Relaxed point defects in MnAlSi (I4mm)

Each is one defect in a periodic cell, named by the atoms that it adds and removes. Nearby atoms may have rearranged, and its site needn't be the most stable one. Unless it was free, the lattice is the bulk crystal's, which may come from another functional.

One interstitial Mn atom (Al20Mn21Si20, charge +1), loosely relaxed in r2SCAN:
61
Lattice="-8.9953 -2.9984 0 -2.9984 8.9953 0 -5.9969 2.9984 -7.9248" pbc="T T T"
Mn -10.494 9.014 -7.239
Si -16.437 7.505 -6.854
Si -13.551 7.485 -6.852
Si -13.466 1.531 -6.848
Si -10.563 1.522 -6.839
Si -13.524 4.466 -6.848
Si -10.545 4.484 -6.826
Si -7.457 4.522 -6.823
Si -7.432 7.474 -6.842
Si -7.492 2.017 -6.557
Si -10.515 7.011 -6.547
Al -12.095 8.995 -5.377
Al -8.888 8.997 -5.381
Al -11.996 0.013 -5.333
Al -12.023 3.007 -5.289
Al -9.142 3.09 -5.293
Al -5.827 3.096 -5.275
Al -12.154 5.899 -5.272
Al -8.853 5.923 -5.295
Al -14.984 5.988 -5.331
Al -5.963 5.995 -5.288
Mn -7.494 1.547 -4.062
Mn -10.503 7.436 -4.05
Mn -10.495 1.487 -3.977
Mn -4.487 1.508 -3.964
Mn -7.483 4.494 -3.957
Mn -13.505 7.487 -3.963
Mn -7.495 7.507 -3.973
Mn -13.512 4.479 -3.892
Mn -10.509 4.501 -3.949
Mn -4.482 4.519 -3.89
Si -8.945 -0.027 -2.921
Si -6.055 0.021 -2.922
Si -9.001 2.973 -2.856
Si -8.995 6.019 -2.853
Si -11.942 2.989 -2.758
Si -5.999 3.006 -2.819
Si -3 2.997 -2.829
Si -12.001 5.989 -2.818
Si -6.055 6.002 -2.755
Si -5.999 8.994 -2.824
Al -7.491 -1.48 -1.407
Al -10.403 1.412 -1.419
Al -7.497 1.486 -1.409
Al -4.51 1.493 -1.395
Al -1.483 1.514 -1.393
Al -7.568 4.442 -1.417
Al -10.426 4.551 -1.417
Al -7.586 7.587 -1.417
Al -4.488 4.492 -1.308
Al -4.499 7.503 -1.311
Mn -6.277 6.009 -0.168
Mn -2.719 5.977 -0.171
Mn -8.973 -2.96 -0.024
Mn -8.969 -0.021 -0.015
Mn -6.023 0.022 -0.015
Mn -3.032 0.038 -0.014
Mn -8.941 2.968 -0.036
Mn -6.021 2.965 -0.025
Mn -2.971 2.965 -0.011
Mn -9.052 6.024 -0.034

One interstitial Mn atom (Al20Mn21Si20, charge +3), loosely relaxed in r2SCAN:
61
Lattice="-8.9953 -2.9984 0 -2.9984 8.9953 0 -5.9969 2.9984 -7.9248" pbc="T T T"
Si -13.463 1.533 -6.872
Si -13.532 4.462 -6.873
Si -16.405 7.522 -6.861
Si -13.578 7.474 -6.861
Si -7.406 7.468 -6.851
Mn -10.489 8.993 -6.908
Si -10.587 1.529 -6.847
Si -10.553 4.453 -6.839
Si -7.444 4.541 -6.838
Si -7.478 2.092 -6.615
Si -10.529 6.898 -6.618
Al -12.221 8.996 -5.351
Al -8.763 9.005 -5.353
Al -12.008 0.025 -5.318
Al -12.039 3.011 -5.297
Al -9.16 3.082 -5.301
Al -5.803 3.095 -5.275
Al -12.188 5.9 -5.274
Al -8.825 5.925 -5.307
Al -14.973 5.982 -5.318
Al -5.949 5.988 -5.297
Mn -7.494 1.47 -4.152
Mn -10.499 7.524 -4.162
Mn -10.52 1.51 -3.962
Mn -10.513 4.522 -3.967
Mn -7.478 4.478 -3.969
Mn -7.473 7.49 -3.966
Mn -4.47 1.512 -3.95
Mn -13.512 4.477 -3.895
Mn -4.483 4.522 -3.889
Mn -13.522 7.484 -3.947
Si -9.013 -0.015 -2.914
Si -5.99 0.017 -2.918
Si -8.988 2.973 -2.867
Si -9.011 6.027 -2.873
Si -11.973 3.006 -2.771
Si -5.994 3.006 -2.817
Si -3.013 3.015 -2.797
Si -12.007 5.991 -2.818
Si -6.023 5.991 -2.77
Si -5.988 8.975 -2.798
Al -7.487 -1.467 -1.433
Al -10.436 1.467 -1.412
Al -7.499 1.473 -1.435
Al -4.506 1.489 -1.403
Al -1.487 1.512 -1.402
Al -10.441 4.535 -1.423
Al -7.551 4.47 -1.423
Al -7.555 7.534 -1.413
Al -4.494 4.539 -1.266
Al -4.495 7.456 -1.265
Mn -8.956 -2.949 -0.052
Mn -6.041 2.948 -0.054
Mn -8.955 2.977 -0.061
Mn -9.036 6.024 -0.057
Mn -6.207 5.998 -0.057
Mn -2.785 5.999 -0.06
Mn -8.971 -0.012 -0.045
Mn -6.024 0.013 -0.044
Mn -3.035 0.035 -0.035
Mn -2.965 2.961 -0.035

One interstitial Mn atom (Al20Mn21Si20, charge -1), relaxed in r2SCAN:
61
Lattice="-8.9953 -2.9984 0 -2.9984 8.9953 0 -5.9969 2.9984 -7.9248" pbc="T T T"
Mn -14.972 2.978 -7.921
Mn -12.015 3.019 -7.92
Mn -10.472 8.984 -7.4
Si -13.479 1.526 -6.829
Si -10.546 1.508 -6.819
Si -13.516 4.471 -6.834
Si -10.532 4.489 -6.812
Si -7.467 4.506 -6.816
Si -16.465 7.485 -6.848
Si -13.53 7.505 -6.839
Si -7.455 7.499 -6.835
Si -7.501 1.927 -6.547
Si -10.509 7.061 -6.529
Al -11.944 8.998 -5.404
Al -9.04 8.999 -5.402
Al -11.999 0.005 -5.343
Al -12.015 3.002 -5.287
Al -9.109 3.081 -5.287
Al -5.867 3.086 -5.273
Al -12.131 5.905 -5.27
Al -8.869 5.924 -5.289
Al -14.989 5.996 -5.343
Al -5.976 6.001 -5.29
Mn -10.48 1.473 -3.994
Mn -4.5 1.504 -3.974
Mn -7.493 1.577 -3.979
Mn -10.505 7.418 -3.984
Mn -13.5 7.49 -3.976
Mn -7.508 7.524 -3.988
Mn -13.512 4.484 -3.902
Mn -10.5 4.489 -3.95
Mn -7.487 4.508 -3.947
Mn -4.484 4.516 -3.902
Si -8.942 -0.026 -2.926
Si -6.061 0.023 -2.922
Si -2.996 2.989 -2.851
Si -9.009 2.98 -2.841
Si -6 3.011 -2.813
Si -12.002 5.989 -2.816
Si -8.988 6.024 -2.844
Si -6.006 9.002 -2.844
Si -11.92 2.982 -2.748
Si -6.069 6.014 -2.749
Al -7.495 -1.478 -1.391
Al -10.393 1.39 -1.422
Al -7.496 1.484 -1.394
Al -4.508 1.492 -1.388
Al -1.488 1.514 -1.388
Al -7.568 4.447 -1.406
Al -10.418 4.569 -1.416
Al -7.591 7.602 -1.411
Al -4.482 4.475 -1.348
Al -4.504 7.517 -1.342
Mn -6.31 6.028 -0.196
Mn -2.674 5.975 -0.25
Mn -8.989 -2.959 -0.012
Mn -3.029 0.041 -0.002
Mn -8.924 2.971 -0.017
Mn -6.005 2.964 -0.015
Mn -2.973 2.961 -0.001
Mn -9.068 6.027 -0.01

One interstitial Mn atom (Al20Mn21Si20, charge -3, atomic moments summing to 2.2 μB), relaxed in r2SCAN:
61
Lattice="-8.9953 -2.9984 0 -2.9984 8.9953 0 -5.9969 2.9984 -7.9248" pbc="T T T"
Mn -14.976 2.998 -7.901
Mn -12.03 3 -7.906
Mn -9.002 3.049 -7.922
Mn -6.016 3.001 -7.904
Mn -12.065 9.049 -7.905
Mn -8.926 8.97 -7.919
Si -10.539 7.308 -7.09
Si -10.57 1.613 -6.893
Si -13.485 7.434 -6.875
Si -7.478 7.425 -6.859
Si -16.391 7.618 -6.917
Si -13.501 1.502 -6.797
Si -13.481 4.503 -6.808
Si -10.498 4.516 -6.842
Si -7.529 4.531 -6.797
Si -10.501 10.442 -6.645
Al -12.453 9.153 -5.417
Al -8.474 9.185 -5.446
Al -12.028 0.032 -5.3
Al -12.002 3.027 -5.316
Al -9.023 3.064 -5.341
Al -5.988 3.055 -5.337
Al -14.904 6.01 -5.333
Al -5.995 6.008 -5.336
Al -11.943 6.052 -5.316
Al -9.064 6.076 -5.321
Mn -10.448 8.43 -5.33
Mn -7.497 1.69 -3.994
Mn -13.504 4.5 -3.973
Mn -4.501 4.522 -3.961
Mn -7.494 4.555 -3.981
Mn -7.477 7.516 -3.975
Mn -10.547 1.539 -3.915
Mn -4.438 1.555 -3.917
Mn -10.516 4.462 -3.935
Mn -13.504 7.488 -3.929
Mn -10.538 7.19 -3.688
Si -8.855 -0.011 -3.003
Si -6.165 -0.013 -3.039
Si -12.005 3.022 -2.816
Si -8.992 3.03 -2.847
Si -6.008 3.006 -2.832
Si -2.995 3.006 -2.776
Si -8.935 5.95 -2.762
Si -6.023 6.05 -2.849
Si -5.959 9.011 -2.818
Si -12.086 5.908 -2.747
Al -4.531 4.56 -1.466
Al -7.507 -1.509 -1.352
Al -4.549 1.428 -1.428
Al -10.426 1.481 -1.416
Al -7.509 1.469 -1.424
Al -1.44 1.532 -1.377
Al -10.498 4.474 -1.39
Al -7.457 4.504 -1.388
Al -7.521 7.579 -1.415
Al -4.523 7.478 -1.276
Mn -6.022 2.898 -0.104
Mn -2.973 2.973 -0.123
Mn -8.965 2.993 -0.032
Mn -8.991 6.011 -0.043

One interstitial Mn atom (Al20Mn21Si20, charge +2, atomic moments summing to 1 μB), loosely relaxed in r2SCAN:
61
Lattice="-8.9953 -2.9984 0 -2.9984 8.9953 0 -5.9969 2.9984 -7.9248" pbc="T T T"
Mn -10.488 8.986 -7.054
Si -13.465 1.533 -6.861
Si -13.53 4.463 -6.863
Si -16.418 7.518 -6.86
Si -13.566 7.481 -6.859
Si -10.578 1.528 -6.845
Si -10.55 4.462 -6.835
Si -7.448 4.531 -6.836
Si -7.418 7.473 -6.849
Si -7.486 2.058 -6.59
Si -10.523 6.925 -6.58
Al -12.172 8.997 -5.368
Al -8.81 9.004 -5.37
Al -12.003 0.02 -5.323
Al -12.033 3.01 -5.292
Al -9.152 3.087 -5.299
Al -5.813 3.096 -5.275
Al -12.18 5.896 -5.272
Al -8.828 5.92 -5.302
Al -14.979 5.986 -5.323
Al -5.956 5.991 -5.293
Mn -7.493 1.51 -4.113
Mn -10.502 7.482 -4.12
Mn -10.509 1.502 -3.969
Mn -4.477 1.511 -3.954
Mn -10.51 4.513 -3.958
Mn -7.479 4.485 -3.959
Mn -13.514 7.485 -3.954
Mn -7.482 7.497 -3.969
Mn -13.513 4.478 -3.891
Mn -4.483 4.521 -3.887
Si -8.983 -0.02 -2.921
Si -6.019 0.019 -2.922
Si -8.993 2.973 -2.86
Si -9.005 6.026 -2.864
Si -11.958 2.998 -2.761
Si -5.996 3.007 -2.813
Si -3.008 3.008 -2.808
Si -12.005 5.99 -2.815
Si -6.037 5.998 -2.759
Si -5.992 8.983 -2.806
Al -7.49 -1.471 -1.421
Al -10.419 1.443 -1.416
Al -7.499 1.478 -1.422
Al -4.509 1.489 -1.401
Al -1.483 1.515 -1.4
Al -10.432 4.543 -1.421
Al -7.559 4.461 -1.418
Al -7.571 7.559 -1.415
Al -4.492 4.52 -1.28
Al -4.496 7.474 -1.279
Mn -6.243 6.008 -0.107
Mn -2.75 5.994 -0.116
Mn -8.963 -2.951 -0.041
Mn -8.97 -0.015 -0.032
Mn -6.024 0.018 -0.032
Mn -3.034 0.039 -0.028
Mn -8.946 2.974 -0.049
Mn -6.032 2.953 -0.042
Mn -2.968 2.96 -0.027
Mn -9.046 6.027 -0.048

One interstitial Mn atom (Al20Mn21Si20, charge -2, atomic moments summing to 1.1 μB), loosely relaxed in r2SCAN:
61
Lattice="-8.9953 -2.9984 0 -2.9984 8.9953 0 -5.9969 2.9984 -7.9248" pbc="T T T"
Mn -14.974 3.001 -7.903
Mn -12.022 3.019 -7.907
Mn -9.007 3.013 -7.922
Mn -6.011 2.998 -7.907
Mn -12.059 8.99 -7.914
Mn -8.927 8.97 -7.919
Si -10.497 7.307 -7.082
Si -10.579 1.605 -6.89
Si -13.514 7.438 -6.865
Si -7.475 7.422 -6.86
Si -16.393 7.617 -6.915
Si -13.503 1.511 -6.798
Si -13.481 4.515 -6.809
Si -10.498 4.521 -6.839
Si -7.524 4.523 -6.798
Si -10.496 10.441 -6.643
Al -12.459 9.146 -5.411
Al -8.478 9.18 -5.444
Al -12.036 0.033 -5.294
Al -12.005 3.035 -5.317
Al -9.022 3.058 -5.341
Al -5.984 3.055 -5.337
Al -14.91 6.005 -5.326
Al -5.996 6.009 -5.337
Al -11.94 6.061 -5.312
Al -9.058 6.072 -5.316
Mn -10.456 8.438 -5.333
Mn -7.494 1.699 -3.992
Mn -13.506 4.502 -3.975
Mn -4.499 4.524 -3.959
Mn -7.493 4.556 -3.978
Mn -7.48 7.517 -3.969
Mn -10.549 1.539 -3.919
Mn -4.439 1.552 -3.911
Mn -10.515 4.459 -3.939
Mn -13.508 7.485 -3.927
Mn -10.535 7.199 -3.687
Si -8.855 -0.006 -2.998
Si -6.165 -0.007 -3.039
Si -8.995 3.029 -2.851
Si -12.003 3.025 -2.821
Si -6.006 3.017 -2.837
Si -2.991 3.002 -2.776
Si -8.942 5.951 -2.767
Si -6.023 6.046 -2.85
Si -5.961 9.004 -2.818
Si -12.085 5.907 -2.749
Al -4.512 4.558 -1.469
Al -7.508 -1.5 -1.355
Al -4.551 1.432 -1.428
Al -10.425 1.48 -1.419
Al -7.507 1.48 -1.424
Al -1.435 1.525 -1.378
Al -10.5 4.473 -1.395
Al -7.477 4.505 -1.397
Al -7.523 7.569 -1.417
Al -4.52 7.464 -1.277
Mn -6.023 2.958 -0.106
Mn -2.974 2.959 -0.125
Mn -8.965 2.996 -0.032
Mn -8.988 6.015 -0.042

One interstitial Al atom (Al21Mn20Si20, charge +1), loosely relaxed in r2SCAN:
61
Lattice="-8.9953 -2.9984 0 -2.9984 8.9953 0 -5.9969 2.9984 -7.9248" pbc="T T T"
Mn -14.938 2.975 -7.894
Mn -15.046 6.007 -7.921
Mn -17.959 8.988 -7.919
Mn -12.01 8.975 -7.86
Mn -9 8.978 -7.867
Si -10.5 6.788 -7.252
Si -10.574 1.588 -6.886
Si -16.438 7.554 -6.879
Si -13.488 1.508 -6.801
Si -10.51 4.449 -6.826
Si -13.538 4.475 -6.79
Si -7.438 4.479 -6.758
Si -13.567 7.462 -6.837
Si -7.435 7.458 -6.811
Si -10.482 10.686 -6.796
Al -10.498 8.544 -5.947
Al -12.083 0.02 -5.264
Al -12.025 3.017 -5.306
Al -9.027 3.021 -5.32
Al -5.938 3.005 -5.27
Al -14.917 6.001 -5.278
Al -12.014 6.026 -5.338
Al -8.968 6.024 -5.339
Al -5.97 5.987 -5.302
Al -12.525 9.139 -5.288
Al -8.486 9.138 -5.233
Mn -7.506 1.447 -4.043
Mn -10.502 4.511 -3.966
Mn -7.501 4.489 -3.966
Mn -10.55 1.555 -3.882
Mn -13.493 4.502 -3.935
Mn -4.5 4.503 -3.916
Mn -13.509 7.489 -3.904
Mn -10.481 7.469 -3.89
Mn -7.458 7.489 -3.902
Mn -4.443 1.547 -3.823
Si -8.987 -0.018 -2.851
Si -6 0.007 -2.783
Si -11.998 3.033 -2.823
Si -9.001 3.012 -2.847
Si -6.074 2.975 -2.764
Si -11.997 5.972 -2.829
Si -8.995 5.995 -2.833
Si -6.012 6.002 -2.838
Si -2.941 3 -2.705
Si -5.975 9.007 -2.746
Al -4.513 4.552 -1.467
Al -7.495 -1.499 -1.372
Al -10.444 1.525 -1.363
Al -7.578 1.451 -1.381
Al -1.405 1.467 -1.353
Al -10.496 4.492 -1.383
Al -7.542 4.524 -1.383
Al -7.48 7.485 -1.375
Al -4.504 1.577 -1.324
Al -4.489 7.468 -1.335
Mn -6.276 2.939 -0.075
Mn -2.728 2.93 -0.055
Mn -6.014 -0.001 -0.02
Mn -2.983 0 -0.015
Mn -9.004 6.012 -0.01

One interstitial Al atom (Al21Mn20Si20, charge -1), loosely relaxed in r2SCAN:
61
Lattice="-8.9953 -2.9984 0 -2.9984 8.9953 0 -5.9969 2.9984 -7.9248" pbc="T T T"
Mn -12.012 8.999 -7.861
Mn -8.977 8.995 -7.871
Si -10.515 7.014 -7.009
Si -10.573 1.59 -6.872
Si -7.49 1.9 -6.939
Si -13.567 7.438 -6.886
Si -7.423 7.419 -6.857
Si -16.433 7.557 -6.89
Si -13.48 1.52 -6.823
Si -13.523 4.48 -6.828
Si -10.53 4.5 -6.825
Si -7.456 4.497 -6.805
Al -10.491 8.93 -5.904
Al -12.107 0.025 -5.289
Al -12.022 3.03 -5.313
Al -9.047 3.024 -5.33
Al -5.936 3.006 -5.299
Al -14.878 5.983 -5.289
Al -12.055 5.995 -5.31
Al -8.94 5.994 -5.333
Al -5.961 5.982 -5.309
Al -12.6 9.012 -5.295
Al -8.387 9.019 -5.275
Mn -7.491 1.491 -4
Mn -10.505 4.515 -3.963
Mn -7.48 4.486 -3.971
Mn -10.498 7.487 -3.978
Mn -10.557 1.548 -3.904
Mn -4.447 1.549 -3.867
Mn -13.495 4.498 -3.922
Mn -4.498 4.501 -3.924
Mn -13.541 7.467 -3.876
Mn -7.433 7.454 -3.902
Si -8.996 -0.007 -2.866
Si -8.993 3.005 -2.855
Si -9.001 6 -2.854
Si -6.001 0.004 -2.849
Si -12.004 3.02 -2.825
Si -6.038 2.997 -2.797
Si -11.976 5.994 -2.805
Si -5.992 5.981 -2.824
Si -2.985 3.01 -2.736
Si -6.004 8.993 -2.745
Al -7.469 -1.475 -1.402
Al -10.472 1.521 -1.385
Al -7.539 1.469 -1.409
Al -4.535 1.537 -1.365
Al -1.445 1.49 -1.369
Al -10.476 4.491 -1.403
Al -7.519 4.522 -1.403
Al -4.501 4.518 -1.391
Al -7.506 7.481 -1.388
Al -4.489 7.476 -1.376
Mn -3.084 0.027 -0.059
Mn -6.166 2.956 -0.07
Mn -2.847 2.964 -0.052
Mn -11.886 6.028 -0.052
Mn -8.958 -0.008 -0.01
Mn -6.031 0.011 -0.02
Mn -9.02 2.983 -0.023
Mn -8.984 6.018 -0.017

One interstitial Al atom (Al21Mn20Si20, charge +2, atomic moments summing to 1.1 μB), loosely relaxed in r2SCAN:
61
Lattice="-8.9953 -2.9984 0 -2.9984 8.9953 0 -5.9969 2.9984 -7.9248" pbc="T T T"
Mn -14.954 2.978 -7.914
Mn -11.992 8.977 -7.831
Mn -9.011 8.981 -7.835
Si -10.504 7.005 -7.078
Si -10.574 1.592 -6.884
Si -13.551 7.431 -6.859
Si -16.432 7.571 -6.897
Si -13.49 1.509 -6.814
Si -13.511 4.471 -6.813
Si -10.512 4.489 -6.83
Si -7.469 4.493 -6.778
Si -7.439 7.412 -6.832
Si -10.493 10.763 -6.845
Al -10.496 8.767 -5.801
Al -12.109 0.015 -5.275
Al -12.014 3.019 -5.308
Al -9.044 3.022 -5.31
Al -5.944 3.005 -5.283
Al -14.874 5.977 -5.29
Al -12.014 6.001 -5.304
Al -8.971 5.999 -5.31
Al -5.966 5.977 -5.309
Al -12.607 9.088 -5.307
Al -8.38 9.082 -5.293
Mn -7.503 1.463 -4.016
Mn -7.495 4.48 -3.96
Mn -10.556 1.545 -3.879
Mn -13.489 4.489 -3.928
Mn -10.503 4.501 -3.946
Mn -4.501 4.497 -3.92
Mn -13.52 7.476 -3.894
Mn -10.49 7.456 -3.896
Mn -7.449 7.464 -3.909
Mn -4.444 1.53 -3.847
Si -8.997 -0.013 -2.855
Si -6.002 -0.011 -2.834
Si -12.01 3.017 -2.823
Si -8.996 3.001 -2.83
Si -6.039 2.975 -2.789
Si -11.999 5.974 -2.802
Si -8.992 5.982 -2.816
Si -5.999 5.982 -2.839
Si -5.971 8.985 -2.761
Si -2.982 2.999 -2.734
Al -7.487 -1.489 -1.382
Al -10.473 1.515 -1.367
Al -7.543 1.454 -1.388
Al -4.513 1.496 -1.365
Al -1.44 1.49 -1.36
Al -10.5 4.478 -1.39
Al -7.508 4.508 -1.383
Al -4.509 4.527 -1.422
Al -7.478 7.477 -1.383
Al -4.495 7.455 -1.347
Mn -6.142 2.937 -0.071
Mn -2.866 2.938 -0.058
Mn -6.009 -0.006 -0.014
Mn -3.008 0.008 -0.031
Mn -9.034 2.992 -0.008
Mn -11.966 6.007 -0.023
Mn -8.993 6.005 -0.021

One interstitial Al atom (Al21Mn20Si20, charge -2, atomic moments summing to 1.1 μB), relaxed in r2SCAN:
61
Lattice="-8.9953 -2.9984 0 -2.9984 8.9953 0 -5.9969 2.9984 -7.9248" pbc="T T T"
Mn -11.992 8.986 -7.858
Mn -8.99 9.001 -7.867
Si -10.509 7.05 -7.011
Si -10.57 1.585 -6.859
Si -7.495 1.89 -6.94
Si -13.554 7.439 -6.856
Si -16.425 7.559 -6.863
Si -13.471 1.522 -6.83
Si -13.519 4.468 -6.833
Si -10.531 4.506 -6.834
Si -7.471 4.486 -6.821
Si -7.433 7.42 -6.843
Al -10.491 8.934 -5.87
Al -12.093 0.043 -5.284
Al -12.018 3.039 -5.316
Al -9.049 3.035 -5.33
Al -5.941 3.011 -5.301
Al -14.882 5.956 -5.291
Al -12.04 5.988 -5.311
Al -8.954 5.997 -5.326
Al -5.959 5.962 -5.32
Al -12.603 9.026 -5.25
Al -8.377 9.014 -5.241
Mn -7.529 1.495 -3.994
Mn -10.496 4.536 -3.961
Mn -7.489 4.465 -3.971
Mn -10.549 7.499 -3.96
Mn -10.55 1.624 -3.903
Mn -4.448 1.604 -3.877
Mn -13.47 4.472 -3.934
Mn -4.496 4.526 -3.928
Mn -13.535 7.399 -3.893
Mn -7.406 7.382 -3.915
Si -9.05 -0.008 -2.852
Si -5.979 -0.013 -2.862
Si -9.002 6.014 -2.858
Si -12.002 3.043 -2.822
Si -8.998 3.023 -2.847
Si -6.032 2.996 -2.815
Si -2.943 3.016 -2.772
Si -11.985 5.982 -2.81
Si -5.974 5.966 -2.832
Si -6.04 8.976 -2.788
Al -7.475 -1.469 -1.411
Al -10.48 1.542 -1.38
Al -7.538 1.46 -1.419
Al -4.523 1.526 -1.39
Al -1.471 1.456 -1.379
Al -10.471 4.506 -1.389
Al -7.509 4.519 -1.395
Al -4.486 4.518 -1.407
Al -7.495 7.468 -1.393
Al -4.501 7.489 -1.379
Mn -6.13 2.952 -0.065
Mn -2.879 2.964 -0.063
Mn -8.967 -0.01 -0.015
Mn -6.031 0.007 -0.024
Mn -3.107 0.028 -0.035
Mn -9.019 2.997 -0.018
Mn -11.878 6.028 -0.041
Mn -8.966 6.009 -0.015

One interstitial Si atom (Al20Mn20Si21, charge +2), loosely relaxed in r2SCAN:
61
Lattice="-8.9953 -2.9984 0 -2.9984 8.9953 0 -5.9969 2.9984 -7.9248" pbc="T T T"
Mn -14.948 2.976 -7.915
Mn -11.988 8.97 -7.824
Mn -9.018 8.975 -7.822
Si -10.506 6.909 -7.107
Si -10.574 1.585 -6.87
Si -16.436 7.547 -6.866
Si -13.485 1.512 -6.813
Si -13.532 4.471 -6.813
Si -10.516 4.479 -6.83
Si -7.444 4.491 -6.772
Si -13.578 7.441 -6.848
Si -7.419 7.43 -6.821
Si -10.481 10.779 -6.812
Si -10.501 8.735 -5.953
Al -12.088 0.018 -5.274
Al -12.024 3.022 -5.311
Al -9.046 3.035 -5.315
Al -5.925 3.015 -5.271
Al -14.91 5.982 -5.278
Al -12.053 5.989 -5.323
Al -8.937 5.989 -5.327
Al -5.959 5.978 -5.299
Al -12.543 9.075 -5.28
Al -8.467 9.064 -5.238
Mn -7.508 1.435 -4.07
Mn -10.504 4.516 -3.96
Mn -7.495 4.48 -3.958
Mn -10.48 7.504 -3.978
Mn -10.551 1.548 -3.895
Mn -4.446 1.531 -3.851
Mn -13.49 4.492 -3.919
Mn -4.494 4.498 -3.914
Mn -13.521 7.477 -3.895
Mn -7.446 7.468 -3.898
Si -9.006 -0.014 -2.846
Si -5.986 0.002 -2.798
Si -12.006 3.02 -2.828
Si -9.004 3.005 -2.842
Si -6.055 2.971 -2.777
Si -11.993 5.983 -2.827
Si -8.998 5.996 -2.838
Si -5.994 5.981 -2.83
Si -2.962 2.997 -2.725
Si -5.979 8.993 -2.747
Al -7.489 -1.492 -1.385
Al -10.468 1.523 -1.366
Al -7.56 1.454 -1.39
Al -1.428 1.479 -1.358
Al -10.499 4.493 -1.385
Al -7.528 4.515 -1.385
Al -4.504 4.508 -1.422
Al -7.477 7.474 -1.371
Al -4.504 1.548 -1.342
Al -4.486 7.463 -1.336
Mn -6.217 2.947 -0.064
Mn -6.016 -0.002 -0.023
Mn -2.989 0.007 -0.021
Mn -2.792 2.945 -0.04
Mn -9.042 2.999 -0.009
Mn -11.958 6 -0.007
Mn -9 6.007 -0.012

One interstitial Si atom (Al20Mn20Si21, charge -2), relaxed in r2SCAN:
61
Lattice="-8.9953 -2.9984 0 -2.9984 8.9953 0 -5.9969 2.9984 -7.9248" pbc="T T T"
Si -10.479 8.998 -7.297
Si -16.451 7.487 -6.858
Si -13.543 7.503 -6.857
Si -7.434 7.496 -6.853
Si -13.479 1.531 -6.838
Si -10.559 1.506 -6.839
Si -13.519 4.461 -6.838
Si -10.545 4.475 -6.823
Si -7.453 4.517 -6.823
Si -7.49 2 -6.494
Si -10.521 6.996 -6.505
Al -12.036 8.992 -5.409
Al -8.947 8.998 -5.408
Al -11.999 0.004 -5.334
Al -12.019 2.996 -5.277
Al -9.15 3.086 -5.297
Al -5.824 3.101 -5.266
Al -12.166 5.899 -5.269
Al -8.832 5.927 -5.302
Al -14.983 5.996 -5.336
Al -5.968 6.003 -5.28
Mn -10.491 1.473 -3.986
Mn -4.481 1.499 -3.962
Mn -7.493 1.597 -4.02
Mn -10.504 4.501 -3.96
Mn -7.485 4.502 -3.958
Mn -10.512 7.404 -4.023
Mn -13.51 7.486 -3.958
Mn -7.495 7.522 -3.978
Mn -13.512 4.481 -3.902
Mn -4.48 4.524 -3.894
Si -8.924 -0.027 -2.935
Si -6.079 0.026 -2.934
Si -9.003 2.978 -2.865
Si -8.997 6.025 -2.868
Si -5.989 3.016 -2.81
Si -3.009 3 -2.828
Si -12.011 5.98 -2.813
Si -5.996 8.992 -2.828
Si -11.922 2.987 -2.718
Si -6.071 6.011 -2.724
Al -7.497 -1.489 -1.406
Al -10.381 1.396 -1.435
Al -7.495 1.491 -1.405
Al -4.509 1.489 -1.391
Al -1.486 1.512 -1.392
Al -7.581 4.444 -1.421
Al -10.406 4.569 -1.424
Al -7.604 7.599 -1.425
Al -4.489 4.528 -1.304
Al -4.503 7.472 -1.301
Mn -2.612 5.979 -0.268
Mn -6.377 6.021 -0.239
Mn -8.986 -2.959 -0.021
Mn -8.962 -0.024 -0.012
Mn -6.03 0.02 -0.005
Mn -3.031 0.037 -0.003
Mn -8.913 2.963 -0.013
Mn -6.009 2.957 -0.023
Mn -2.968 2.962 -0.008
Mn -9.081 6.036 -0.004

One interstitial Si atom (Al20Mn20Si21, charge +3, atomic moments summing to 1.1 μB), loosely relaxed in r2SCAN:
61
Lattice="-8.9953 -2.9984 0 -2.9984 8.9953 0 -5.9969 2.9984 -7.9248" pbc="T T T"
Mn -11.976 8.982 -7.806
Mn -9.024 8.989 -7.809
Si -10.506 7.021 -6.963
Si -10.569 1.575 -6.856
Si -7.486 1.862 -6.864
Si -13.57 7.422 -6.862
Si -16.436 7.552 -6.869
Si -13.482 1.513 -6.824
Si -13.517 4.466 -6.828
Si -10.518 4.486 -6.825
Si -7.46 4.504 -6.794
Si -7.424 7.404 -6.839
Si -10.502 8.907 -5.905
Al -12.099 0.015 -5.282
Al -12.019 3.018 -5.31
Al -9.054 3.033 -5.304
Al -5.926 3.021 -5.28
Al -14.893 5.968 -5.286
Al -12.059 5.961 -5.299
Al -8.932 5.96 -5.308
Al -5.957 5.973 -5.305
Al -12.575 9.017 -5.278
Al -8.425 9.008 -5.266
Mn -7.499 1.446 -4.054
Mn -7.489 4.472 -3.951
Mn -10.487 7.506 -4.016
Mn -10.549 1.537 -3.897
Mn -4.455 1.519 -3.869
Mn -13.493 4.484 -3.913
Mn -10.503 4.507 -3.948
Mn -4.498 4.495 -3.917
Mn -7.444 7.449 -3.901
Mn -13.528 7.467 -3.885
Si -9.008 -0.008 -2.842
Si -5.986 -0.012 -2.828
Si -12.011 3.006 -2.827
Si -9 2.997 -2.826
Si -6.025 2.979 -2.793
Si -11.992 5.986 -2.809
Si -8.999 5.988 -2.829
Si -5.987 5.967 -2.83
Si -5.984 8.98 -2.755
Si -2.998 3.001 -2.746
Al -7.478 -1.485 -1.394
Al -10.49 1.515 -1.369
Al -7.528 1.461 -1.393
Al -4.514 1.507 -1.36
Al -1.457 1.498 -1.368
Al -10.5 4.487 -1.388
Al -7.505 4.503 -1.382
Al -4.503 4.504 -1.371
Al -7.479 7.464 -1.373
Al -4.49 7.455 -1.352
Mn -8.955 -0.021 -0.009
Mn -6.006 -0.011 -0.019
Mn -3.017 0.012 -0.038
Mn -6.126 2.949 -0.046
Mn -9.039 2.987 -0.019
Mn -2.886 2.952 -0.034
Mn -11.953 6.018 -0.038
Mn -8.994 6.001 -0.017
